Relaxed structures from a DFT study of a free-standing 0.48 nm diameter [111] nanowire of TiN (Fm-3m); 14 atoms per repeat

They can include metastable forms, forms that only their symmetry keeps from distorting, and reference structures, such as a clean host or a free molecule. Many lattices were held, and may come from another functional.

A wire (7 N and 7 Ti atoms), relaxed in PBEsol:
14
Lattice="7.3346 0 0 0 14.5 0 0 -7.25 12.5574" pbc="T F F"
Ti 2.392 2.847 4.931
N 5.984 2.845 4.928
N 1.351 4.405 4.928
Ti 4.942 4.403 4.93
N 1.351 2.065 6.279
Ti 4.942 2.068 6.279
Ti 0 3.625 6.279
N 3.667 3.625 6.279
Ti 2.392 5.181 6.279
N 5.984 5.185 6.279
Ti 2.392 2.847 7.627
N 5.984 2.845 7.629
N 1.351 4.405 7.629
Ti 4.942 4.403 7.627

A wire (7 N and 7 Ti atoms), relaxed in r2SCAN:
14
Lattice="7.3346 0 0 0 14.5 0 0 -7.25 12.5574" pbc="T F F"
Ti 2.388 2.838 4.916
N 5.983 2.842 4.921
N 1.351 4.409 4.921
Ti 4.946 4.412 4.916
N 1.351 2.058 6.279
Ti 4.946 2.052 6.279
Ti 0 3.625 6.279
N 3.667 3.625 6.279
Ti 2.388 5.198 6.279
N 5.983 5.192 6.279
Ti 2.388 2.838 7.641
N 5.983 2.841 7.636
N 1.351 4.408 7.636
Ti 4.946 4.412 7.641

A wire (7 N and 7 Ti atoms, spin-polarized), relaxed in r2SCAN:
14
Lattice="7.3346 0 0 0 14.5 0 0 -7.25 12.5574" pbc="T F F"
N 5.989 2.99 4.825
N 1.346 4.262 4.826
Ti 2.362 2.637 5.043
Ti 4.973 4.615 5.044
Ti 4.973 2.064 6.028
Ti 2.361 5.187 6.029
Ti 0 3.625 6.279
N 3.667 3.625 6.279
N 1.361 2.051 6.458
N 5.974 5.199 6.459
N 5.996 2.685 7.555
N 1.338 4.563 7.556
Ti 2.353 3.063 7.76
Ti 4.982 4.186 7.76
